Relaxed surfaces of Ga2SnZnN4 (I-4)

Miller indices refer to the conventional cell with roughly a = 4.6 Å, c = 9.2 Å. A slab's termination, or an adsorbate's site, needn't be the most stable one. Unless it was free, the lattice is the bulk crystal's, which may come from another functional.

A (112) slab (16 Ga, 32 N, 8 Sn and 8 Zn atoms), relaxed in r2SCAN with the first 24 atoms held:
64
Lattice="6.5581 0 0 0 11.2958 0 0 0 24.9642" pbc="T T F"
Ga 1.64 0.984 10.532
Zn 4.919 0.984 10.532
Ga 0 3.808 10.532
Sn 3.279 3.808 10.532
Ga 1.64 6.631 10.532
Zn 4.919 6.631 10.532
Ga 0 9.455 10.532
Sn 3.279 9.455 10.532
N 1.709 0.975 12.48
N 6.499 3.773 12.485
N 1.709 6.623 12.48
N 6.499 9.421 12.485
N 4.849 1.043 12.575
N 3.338 3.854 12.598
N 4.849 6.691 12.575
N 3.338 9.502 12.598
Sn 0 0.063 13.202
Ga 3.279 0.063 13.202
Zn 1.64 2.887 13.202
Ga 4.919 2.887 13.202
Sn 0 5.711 13.202
Ga 3.279 5.711 13.202
Zn 1.64 8.535 13.202
Ga 4.919 8.535 13.202
N 1.678 2.775 7.297
N 4.851 2.792 7.313
N 3.37 5.669 7.309
N 6.481 11.151 7.303
N 4.913 8.494 7.416
N 3.319 11.276 7.475
Ga 3.255 1.829 7.759
Sn 6.548 1.826 7.804
Zn 1.914 4.548 7.844
Sn 0.273 7.982 7.783
Ga 4.879 10.362 7.841
Zn 1.634 10.627 7.829
Ga 4.648 4.498 7.899
Ga 3.641 7.327 8.002
N 3.233 1.863 9.921
N 5.007 4.737 9.853
N 3.219 7.51 9.904
N 0.074 7.602 9.945
N 4.988 10.363 9.93
N 0.051 1.949 10.01
N 1.56 4.806 9.952
N 1.568 10.42 9.999
N 3.255 0.066 15.242
N 4.985 2.843 15.229
N 3.254 5.716 15.229
N 4.985 8.493 15.23
N 0.075 0.108 15.421
N 1.673 2.921 15.377
N 0.073 5.756 15.398
N 1.671 8.563 15.434
Ga 0.06 2.019 15.601
Zn 4.914 4.756 15.596
Ga 0.055 7.658 15.606
Ga 1.693 10.414 15.61
Zn 4.917 10.404 15.593
Ga 1.697 4.772 15.708
Sn 3.364 1.928 16.387
Sn 3.381 7.549 16.408
N 0.007 2.057 18.379
N 0.068 1.965 19.469

A (100) slab (10 Ga, 20 N, 5 Sn and 5 Zn atoms), relaxed in r2SCAN:
40
Lattice="4.6373 0 0 0 9.197 0 0 0 25.8885" pbc="T T F"
N 1.079 5.977 5.211
N 1.111 5.94 6.305
Sn 2.19 0.169 8.087
Ga 2.761 4.243 8.297
Zn 4.605 2.406 8.5
Ga 4.131 7.433 8.522
N 3.437 5.827 9.323
N 1.289 3.545 9.442
N 1.016 8.134 9.471
N 3.446 1.217 9.562
Ga 4.632 0.118 10.639
Ga 2.334 2.374 10.648
Sn 0.039 4.746 10.602
Zn 2.25 7.006 10.592
N 1.15 1.27 11.716
N 3.403 3.567 11.771
N 3.556 8.122 11.768
N 1.174 5.871 11.885
Sn 2.319 0.084 12.944
Zn 0 2.43 12.944
Ga 2.319 4.698 12.944
Ga 0 7.009 12.944
N 3.463 5.871 14.004
N 1.235 3.567 14.118
N 1.082 8.122 14.121
N 3.487 1.27 14.173
Ga 0.006 0.118 15.25
Ga 2.303 2.374 15.24
Sn 4.598 4.746 15.286
Zn 2.387 7.006 15.297
N 1.191 1.217 16.326
N 3.349 3.545 16.446
N 3.621 8.134 16.418
N 1.2 5.827 16.565
Zn 0.032 2.406 17.388
Ga 0.506 7.433 17.367
Ga 1.877 4.243 17.591
Sn 2.447 0.169 17.802
N 3.526 5.94 19.584
N 3.558 5.977 20.678

A (112) slab (8 Ga, 16 N, 4 Sn and 4 Zn atoms), relaxed in r2SCAN with the first 16 atoms held:
32
Lattice="5.6479 0 0 0 6.5581 0 0 0 23.0117" pbc="T T F"
N 3.778 3.22 9.815
N 0.929 4.988 9.81
N 3.697 0.059 9.928
N 0.861 1.57 9.906
Ga 1.84 0 10.532
Ga 4.664 1.64 10.532
Sn 1.84 3.279 10.532
Zn 4.664 4.919 10.532
N 4.673 1.709 12.48
N 1.874 6.499 12.485
N 1.794 3.338 12.598
N 4.605 4.849 12.575
Sn 5.584 0 13.202
Zn 2.761 1.64 13.202
Ga 5.584 3.279 13.202
Ga 2.761 4.919 13.202
N 2.845 1.745 7.256
N 2.782 4.87 7.341
N 0.079 6.547 7.283
Zn 0.938 1.703 7.375
N 5.622 3.345 7.399
Sn 3.762 0.019 7.773
Ga 3.763 3.314 7.773
Ga 0.941 4.935 7.772
N 5.583 3.257 15.249
N 2.81 4.988 15.242
N 5.542 0.077 15.429
N 2.734 1.675 15.443
Ga 3.637 0.06 15.606
Ga 0.881 1.696 15.619
Zn 0.897 4.919 15.596
Sn 3.741 3.385 16.418

A (112) slab (8 Ga, 16 N, 4 Sn and 4 Zn atoms), relaxed in r2SCAN with the first 16 atoms held:
32
Lattice="5.6479 0 0 0 6.5581 0 0 0 23.0117" pbc="T T F"
N 3.778 3.22 9.815
N 0.929 4.988 9.81
N 3.697 0.059 9.928
N 0.861 1.57 9.906
Ga 1.84 0 10.532
Ga 4.664 1.64 10.532
Sn 1.84 3.279 10.532
Zn 4.664 4.919 10.532
N 4.673 1.709 12.48
N 1.874 6.499 12.485
N 1.794 3.338 12.598
N 4.605 4.849 12.575
Sn 5.584 0 13.202
Zn 2.761 1.64 13.202
Ga 5.584 3.279 13.202
Ga 2.761 4.919 13.202
N 2.833 1.732 7.283
N 2.773 4.858 7.347
N 0.073 6.534 7.302
N 5.616 3.331 7.438
Zn 0.927 1.684 7.494
Sn 3.757 0.007 7.768
Ga 3.756 3.303 7.765
Ga 0.933 4.922 7.764
N 5.582 3.257 15.248
N 2.808 4.988 15.24
N 5.541 0.077 15.43
N 2.734 1.675 15.441
Ga 3.636 0.06 15.608
Ga 0.881 1.695 15.619
Zn 0.896 4.918 15.593
Sn 3.74 3.385 16.417

A (110) slab (8 Ga, 16 N, 4 Sn and 4 Zn atoms), relaxed in r2SCAN with the first 16 atoms held:
32
Lattice="5.6479 0 0 -1.8403 5.3396 0 0 0 25.8852" pbc="T T F"
N 2.815 1.948 10.419
Ga 2.824 0 10.489
Zn -0.92 2.67 10.489
N -0.861 4.713 10.558
Ga 0 0 12.128
Sn 1.904 2.67 12.128
N 1.95 4.736 12.069
N -0.034 1.952 12.187
N -0.929 4.617 13.698
Zn 2.824 0 13.768
N 2.884 2.043 13.837
Ga -0.92 2.67 13.768
N 0.047 2.066 15.348
Sn 0 0 15.407
Ga 1.904 2.67 15.407
N 1.87 4.622 15.466
N -0.866 4.592 7.162
N 2.942 1.978 7.316
Zn 2.651 0.119 7.395
Ga 4.572 2.789 7.447
N 0.084 2.047 8.785
Ga 1.922 2.665 8.776
Sn 3.807 5.335 8.796
N 1.882 4.608 8.913
N 2.844 1.944 17
Ga 2.815 0 17.06
Zn -0.913 2.687 17.076
N -0.862 4.711 17.157
Ga 5.468 0.178 18.474
Sn 1.837 2.712 18.661
N 1.947 4.738 18.659
N -0.031 1.984 18.825

A (102) slab (14 Ga, 28 N, 7 Sn and 7 Zn atoms), relaxed in r2SCAN with the first 24 atoms held:
56
Lattice="4.6373 0 0 0 13.0615 0 0 0 24.2038" pbc="T T F"
N 1.152 0.059 10.405
N 1.25 3.249 10.447
Ga 2.319 1.619 10.461
Ga 2.319 4.884 10.461
N 1.167 6.461 10.533
Zn 2.319 8.15 10.461
N 1.068 9.769 10.458
Sn 2.319 11.415 10.461
N 3.47 4.943 12.038
N 3.387 1.592 12.091
Sn 0 3.238 12.094
Ga 0 6.503 12.094
N 3.569 8.133 12.08
Ga 0 9.769 12.094
Zn 0 13.034 12.094
N 3.486 11.345 12.166
Ga 2.319 1.592 13.726
Zn 2.319 4.857 13.726
N 1.068 6.476 13.723
Sn 2.319 8.122 13.726
N 1.152 9.828 13.671
Ga 2.319 11.388 13.726
N 1.25 13.018 13.712
N 1.167 3.168 13.798
N 1.186 3.362 7.073
N 1.305 6.546 7.214
N 1.145 9.749 7.222
N 1.054 13.038 7.156
Sn 2.127 1.627 7.325
Ga 2.125 4.899 7.427
Zn 2.067 11.4 7.358
Ga 2.11 8.235 7.455
Ga 0.01 9.826 8.746
Zn 0.004 3.247 8.79
N 3.436 4.867 8.823
Sn 4.629 6.55 8.808
N 3.495 8.244 8.777
N 3.554 11.437 8.786
Ga 4.633 13.044 8.794
N 3.513 1.587 8.872
N 3.482 1.653 15.324
Ga 0.009 3.187 15.393
N 3.603 4.839 15.374
Ga 4.626 6.486 15.373
N 3.495 8.043 15.447
N 3.414 11.335 15.357
Sn 4.636 12.995 15.413
Zn 4.636 9.737 15.461
Zn 2.099 1.531 16.812
Sn 2.144 4.819 16.821
Ga 2.102 8.161 16.784
Ga 2.086 11.306 16.773
N 1.087 3.163 17.016
N 1.155 6.551 16.952
N 1.232 9.718 17.072
N 1.216 12.917 17.054
